Relaxed structures: Zn0.1875Cd0.8125Se/Al0.75Ga0.25Sb on ZnTe(110)

Each layer is strained to the substrate's lattice, and an alloy is one quasirandom cell.

Bulk Zn0.1875Cd0.8125Se, strained in its (110) plane (Zn0.1875Cd0.8125Se), relaxed in r2SCAN+rVV10:
{"group": "Pm", "cell": {"a": 8.442, "b": 8.608, "c": 12.174, "beta": 90.0}, "sites": [["Cd", "1a", 0.625, 0, 0.4987], ["Cd", "1a", 0.6251, 0, 0.999], ["Cd", "1b", 0.1247, 0.5, 0.998], ["Cd", "1b", 0.6248, 0.5, 0.9982], ["Cd", "1b", 0.6251, 0.5, 0.4994], ["Cd", "2c", 0.3655, 0.247, 0.2519], ["Cd", "2c", 0.3672, 0.2477, 0.7463], ["Cd", "2c", 0.8826, 0.2477, 0.7462], ["Cd", "2c", 0.8843, 0.2469, 0.2519], ["Se", "1a", 0.3614, 0, 0.1202], ["Se", "1a", 0.3619, 0, 0.6171], ["Se", "1a", 0.8882, 0, 0.617], ["Se", "1a", 0.889, 0, 0.1201], ["Se", "1b", 0.3615, 0.5, 0.62], ["Se", "1b", 0.3737, 0.5, 0.1283], ["Se", "1b", 0.8758, 0.5, 0.1283], ["Se", "1b", 0.8889, 0.5, 0.6199], ["Se", "2c", 0.1249, 0.236, 0.8843], ["Se", "2c", 0.125, 0.2502, 0.3928], ["Se", "2c", 0.6249, 0.2493, 0.3732], ["Se", "2c", 0.6249, 0.2499, 0.8705], ["Zn", "1a", 0.1253, 0, 0.4994], ["Zn", "1a", 0.1254, 0, 0.001], ["Zn", "1b", 0.1254, 0.5, 0.5012]]}

Bulk Al0.75Ga0.25Sb, strained in its (110) plane (12 Al, 4 Ga and 16 Sb atoms), relaxed in r2SCAN+rVV10:
32
Lattice="8.6083 0 0 0 12.174 0 0 0 8.7573" pbc="T T T"
Al 0.002 0.004 1.091
Al 4.302 0.003 1.091
Sb 2.154 4.553 1.095
Sb 6.454 4.558 1.092
Al 0.003 6.098 1.094
Al 4.301 6.097 1.094
Sb 2.152 10.629 1.085
Sb 6.456 10.636 1.095
Sb 0.002 1.514 3.285
Sb 4.302 1.505 3.295
Al 2.154 3.054 3.29
Al 6.454 3.055 3.29
Sb 0 7.597 3.297
Sb 4.304 7.593 3.294
Al 2.155 9.134 3.292
Al 6.453 9.135 3.292
Al 0.001 0.01 5.477
Ga 4.301 0.003 5.477
Sb 2.152 4.571 5.473
Sb 6.456 4.575 5.475
Ga 0.003 6.098 5.476
Ga 4.301 6.098 5.476
Sb 2.158 10.645 5.482
Sb 6.449 10.653 5.472
Sb 0 1.518 7.661
Sb 4.304 1.51 7.651
Al 2.154 3.055 7.657
Al 6.454 3.056 7.657
Sb 0.007 7.605 7.651
Sb 4.298 7.601 7.653
Ga 2.156 9.133 7.653
Al 6.453 9.14 7.653

A superlattice of the two layers (24 Al, 26 Cd, 8 Ga, 32 Sb, 32 Se and 6 Zn atoms), relaxed in r2SCAN:
128
Lattice="8.6083 0 0 0 12.174 0 0 0 34.3994" pbc="T T T"
Zn 0.009 6.024 0.933
Zn 4.296 6.03 0.944
Zn 0.025 12.098 0.945
Cd 4.283 12.083 0.909
Se 2.153 4.616 0.974
Se 6.456 4.626 0.97
Se 2.038 10.592 0.954
Se 6.571 10.616 0.982
Se 0.002 1.254 3.039
Cd 2.129 2.85 3.014
Cd 6.482 2.853 3.005
Se 0.002 7.315 3.036
Se 4.299 7.343 3.04
Cd 2.134 8.894 3.012
Cd 6.471 8.877 3.028
Se 4.306 1.352 3.138
Se 2.143 4.34 5.204
Se 6.464 4.34 5.2
Se 2.152 10.397 5.204
Se 6.456 10.398 5.205
Cd 0 5.877 5.261
Cd 4.304 5.875 5.262
Cd 0.001 11.963 5.265
Cd 4.303 11.956 5.266
Se 4.303 1.366 7.387
Cd 2.125 2.876 7.409
Cd 6.48 2.877 7.407
Cd 2.133 8.898 7.391
Cd 6.472 8.897 7.392
Se 8.606 1.27 7.479
Se 8.607 7.322 7.476
Se 4.303 7.352 7.477
Se 6.455 4.586 9.45
Se 2.034 10.57 9.449
Se 6.571 10.57 9.448
Se 2.148 4.586 9.45
Zn 4.301 5.903 9.47
Zn 8.605 5.895 9.482
Cd 4.302 11.966 9.506
Zn 8.607 11.989 9.469
Se 8.607 1.272 11.458
Cd 2.125 2.876 11.482
Cd 6.48 2.876 11.483
Se 4.303 7.345 11.467
Se 8.607 7.306 11.496
Cd 2.13 8.883 11.489
Cd 6.475 8.883 11.487
Se 4.302 1.369 11.624
Se 2.146 4.336 13.689
Se 6.46 4.335 13.69
Cd 4.303 5.86 13.684
Cd 8.607 5.86 13.726
Se 2.151 10.401 13.661
Se 6.456 10.402 13.658
Cd -0.001 11.94 13.661
Cd 4.303 11.936 13.734
Se 0 1.334 15.86
Se 4.304 1.345 15.902
Se 0 7.449 15.892
Se 4.304 7.44 15.869
Cd 2.148 2.955 15.957
Cd 6.46 2.954 15.958
Cd 2.154 9.061 15.96
Cd 6.453 9.061 15.957
Al 0 0.142 17.984
Al 4.305 0.144 18.014
Al 0 6.228 17.998
Al 4.305 6.23 17.983
Sb 2.154 4.717 18.059
Sb 6.455 4.716 18.062
Sb 2.153 10.805 18.076
Sb 6.456 10.805 18.071
Sb 0.002 1.701 20.161
Sb 4.304 1.701 20.186
Al 2.153 3.245 20.25
Sb 0 7.782 20.177
Sb 4.306 7.778 20.169
Al 6.457 3.245 20.254
Al 2.155 9.319 20.261
Al 6.455 9.322 20.256
Al 0.003 0.198 22.368
Ga 4.302 0.191 22.367
Sb 2.152 4.757 22.424
Sb 6.458 4.761 22.428
Ga 0.003 6.282 22.364
Ga 4.303 6.281 22.363
Sb 2.159 10.83 22.438
Sb 6.452 10.84 22.427
Sb 4.305 1.699 24.547
Sb 0.001 1.703 24.566
Al 2.154 3.243 24.604
Al 6.456 3.243 24.603
Sb 0.007 7.784 24.55
Sb 4.302 7.779 24.557
Ga 2.158 9.309 24.599
Al 6.456 9.321 24.601
Al 4.303 0.185 26.734
Al 0.004 0.188 26.757
Sb 2.155 4.739 26.798
Sb 6.456 4.741 26.795
Al 0.003 6.282 26.752
Al 4.303 6.282 26.763
Sb 2.154 10.815 26.776
Sb 6.457 10.823 26.793
Sb 4.302 1.678 28.933
Sb 0 7.798 28.941
Sb 0.005 1.689 28.958
Al 2.157 3.231 28.989
Al 6.453 3.225 28.984
Sb 4.306 7.784 28.962
Al 2.158 9.329 28.986
Al 6.452 9.332 28.997
Ga 4.305 0.203 31.127
Ga 4.308 6.29 31.145
Ga 8.607 6.285 31.098
Al 8.606 0.218 31.172
Sb 2.148 4.761 31.166
Sb 6.462 4.753 31.163
Sb 2.154 10.835 31.186
Sb 6.453 10.835 31.196
Sb 4.305 1.738 33.266
Sb 8.597 7.683 33.325
Ga 2.131 9.207 33.279
Sb 0.002 1.662 33.395
Al 2.133 3.238 33.351
Al 6.477 3.238 33.355
Sb 4.312 7.724 33.366
Al 6.475 9.271 33.356
